Relaxed point defects in Hf5ZrN6 (C2/m)

Each is one defect in a periodic cell, named by the atoms that it adds and removes. Nearby atoms may have rearranged, and its site needn't be the most stable one. Unless it was free, the lattice is the bulk crystal's, which may come from another functional.

Sr in place of one Hf atom (Hf29N36SrZr6), relaxed in r2SCAN:
72
Lattice="0 9.6217 0 8.3328 -4.8108 -0.0039 3.697 0 -10.4764" pbc="T T T"
Hf 6.475 -1.59 -10.476
Hf 6.478 4.814 -10.476
N 10.106 -1.525 -9.277
N 4.729 1.634 -9.276
N 10.157 4.711 -9.276
N 7.434 0.007 -9.197
N 10.159 1.629 -9.202
N 7.394 3.179 -9.203
N 4.66 4.815 -9.184
N 7.383 6.445 -9.188
N 4.612 7.988 -9.188
Hf 8.322 -1.591 -7.857
Zr 5.565 -0.006 -7.858
Sr 2.776 1.608 -7.856
Hf 8.329 1.601 -7.864
Hf 5.563 3.219 -7.858
Zr 2.776 4.828 -7.856
Zr 8.32 4.804 -7.858
Hf 5.555 6.411 -7.852
Hf 2.776 8.014 -7.856
N 6.491 -1.632 -6.514
N 9.225 0.005 -6.532
N 6.502 1.634 -6.527
N 9.274 3.177 -6.528
N 6.451 4.819 -6.518
N 3.726 6.44 -6.514
N 9.156 -3.176 -6.441
N 3.728 -0.101 -6.44
N 3.779 3.287 -6.44
Hf 4.643 -1.619 -5.203
Hf 1.85 -0.002 -5.23
Hf 7.407 0.002 -5.241
Hf 4.636 1.597 -5.237
Hf 1.846 3.225 -5.227
Hf 7.41 3.221 -5.242
Hf 4.649 4.834 -5.203
Hf 1.85 6.404 -5.236
Hf 7.381 6.407 -5.204
N 2.761 1.633 -3.952
N 8.321 1.634 -3.957
N 8.315 -1.627 -3.944
N 5.588 0.001 -3.95
N 5.544 3.181 -3.949
N 2.811 4.819 -3.947
N 8.365 4.809 -3.945
N 5.537 6.446 -3.891
N 2.759 7.987 -3.948
Hf 6.488 -1.596 -2.61
Zr 3.703 0 -2.628
Hf 0.928 1.6 -2.618
Hf 6.491 1.601 -2.634
Hf 3.7 3.216 -2.63
Zr 0.928 4.815 -2.618
Zr 6.486 4.812 -2.611
Hf 3.698 6.413 -2.605
Hf 0.929 8.021 -2.617
N 7.428 -3.178 -1.288
N 4.645 -1.63 -1.29
N 1.823 0 -1.295
N 7.378 0.008 -1.293
N 4.651 1.636 -1.35
N 1.874 3.183 -1.295
N 7.428 3.176 -1.293
N 4.6 4.811 -1.29
N 1.867 6.444 -1.282
Hf 5.539 0.023 -0.036
Hf 2.807 1.595 -0.035
Hf 0.009 3.225 -0.01
Hf 5.546 3.191 -0.036
Hf 0.006 6.404 0.001
Hf 5.552 6.408 -0.003
Hf 0.005 9.618 -0.007

Sr in place of one Zr atom (Hf30N36SrZr5), relaxed in r2SCAN:
72
Lattice="0 9.6217 0 8.3328 -4.8108 -0.0039 3.697 0 -10.4764" pbc="T T T"
Hf 6.48 -1.583 -10.474
Hf 3.709 0.002 -10.466
Hf 6.48 1.587 -10.475
N 10.123 -1.707 -9.247
N 7.437 0.002 -9.178
N 4.61 1.64 -9.19
N 10.123 1.711 -9.246
N 7.39 3.191 -9.205
N 4.746 4.813 -9.246
N 10.203 4.812 -9.204
N 7.39 6.434 -9.206
N 4.609 7.985 -9.19
Hf 8.311 -1.614 -7.859
Zr 5.552 0.001 -7.863
Hf 2.776 1.578 -7.857
Hf 8.312 1.617 -7.859
Hf 5.573 3.197 -7.857
Sr 2.776 4.812 -7.856
Zr 8.333 4.813 -7.854
Hf 5.574 6.429 -7.857
Hf 2.776 8.048 -7.856
N 9.276 -3.171 -6.525
N 6.494 -1.619 -6.51
N 3.682 0.002 -6.512
N 9.139 0.002 -6.471
N 6.495 1.624 -6.511
N 3.761 3.103 -6.469
N 9.275 3.174 -6.526
N 6.448 4.812 -6.538
N 3.761 6.521 -6.469
Hf 4.641 -1.575 -5.209
Hf 7.385 0.002 -5.208
Hf 4.641 1.579 -5.209
Hf 1.848 3.211 -5.217
Hf 7.405 3.228 -5.241
Hf 4.645 4.813 -5.226
Hf 10.176 4.812 -5.25
Hf 1.848 6.415 -5.216
Hf 7.404 6.398 -5.242
N 8.312 -1.632 -3.953
N 8.312 1.635 -3.953
N 5.584 0.002 -3.902
N 2.762 1.619 -3.949
N 5.543 3.171 -3.946
N 2.806 4.813 -3.95
N 8.375 4.813 -3.945
N 5.544 6.455 -3.946
N 2.763 8.007 -3.948
Hf 6.488 -1.596 -2.61
Zr 3.706 0.002 -2.599
Hf 0.928 1.609 -2.617
Hf 6.488 1.6 -2.61
Hf 3.701 3.214 -2.63
Zr 0.928 4.813 -2.618
Zr 6.482 4.812 -2.641
Hf 3.701 6.411 -2.63
Hf 0.928 8.016 -2.618
N 7.426 -3.192 -1.291
N 4.645 -1.641 -1.293
N 1.813 0.001 -1.295
N 7.383 0.002 -1.289
N 4.645 1.644 -1.293
N 1.877 3.18 -1.286
N 7.426 3.196 -1.291
N 4.605 4.813 -1.339
N 1.877 6.446 -1.286
Hf 5.543 0.002 -0.014
Hf 0.007 3.211 -0.019
Hf 5.548 3.236 -0.03
Hf 2.805 4.813 -0.031
Hf 0.007 6.415 -0.02
Hf 5.548 6.39 -0.029

Sr in place of one N atom (Hf30N35SrZr6), relaxed in r2SCAN:
72
Lattice="0 9.6217 0 8.3328 -4.8108 -0.0039 3.697 0 -10.4764" pbc="T T T"
Hf 9.299 -3.217 -10.463
Hf 6.459 4.77 -10.465
N 10.167 -1.638 -9.197
N 7.482 -0.027 -9.184
N 10.177 1.598 -9.219
N 7.481 3.169 -9.234
N 10.165 4.721 -9.232
N 4.664 4.8 -9.191
N 7.39 6.432 -9.21
N 4.609 7.929 -9.192
Sr 4.194 2.33 -8.841
Hf 8.319 -1.607 -7.86
Zr 5.576 -0.063 -7.862
Hf 8.343 1.582 -7.866
Hf 5.554 6.415 -7.859
Hf 2.78 7.999 -7.863
Zr 2.765 4.832 -7.831
Zr 8.33 4.81 -7.844
Hf 5.949 3.39 -7.651
Hf 10.752 -3.475 -7.647
N 6.495 -1.634 -6.515
N 3.662 -0.071 -6.464
N 9.223 -0.023 -6.543
N 6.551 1.604 -6.489
N 9.294 3.141 -6.51
N 3.717 3.17 -6.532
N 3.731 6.434 -6.528
N 9.145 -3.177 -6.387
N 6.507 4.926 -6.399
Hf 7.412 0.012 -5.254
Hf 4.625 1.609 -5.302
Hf 1.864 6.379 -5.252
Hf 7.394 -3.208 -5.177
Hf 1.858 3.23 -5.218
Hf 7.427 3.214 -5.201
Hf 4.621 4.809 -5.223
Hf 4.615 8.015 -5.248
Hf 1.842 9.588 -5.184
N 8.317 -1.619 -3.963
N 5.566 0.004 -3.991
N 2.769 1.616 -3.956
N 8.336 1.632 -3.96
N 5.537 3.179 -3.959
N 2.818 4.808 -3.939
N 8.369 4.806 -3.914
N 5.519 6.441 -3.938
N 2.762 7.968 -3.934
Hf 6.446 -1.589 -2.654
Zr 9.269 0.012 -2.662
Hf 6.47 1.597 -2.671
Zr 3.716 -0.006 -2.627
Hf 0.94 1.589 -2.603
Hf 3.71 3.193 -2.644
Zr 6.482 4.804 -2.617
Hf 3.713 6.394 -2.612
Hf 0.926 8.007 -2.616
N 7.382 -3.214 -1.373
N 1.839 -0.042 -1.352
N 7.312 0.108 -1.413
N 1.938 3.195 -1.374
N 4.637 -1.664 -1.297
N 4.663 1.629 -1.327
N 7.425 3.161 -1.323
N 4.599 4.802 -1.285
N 1.893 6.43 -1.3
Hf 8.272 -1.438 -0.44
Hf 2.84 1.532 -0.066
Hf 8.348 4.728 -0.055
Hf 2.779 -1.592 -0.004
Hf 5.543 -0.022 -0.032
Hf 5.571 3.192 -0.026
Hf 0.019 6.401 -0.024
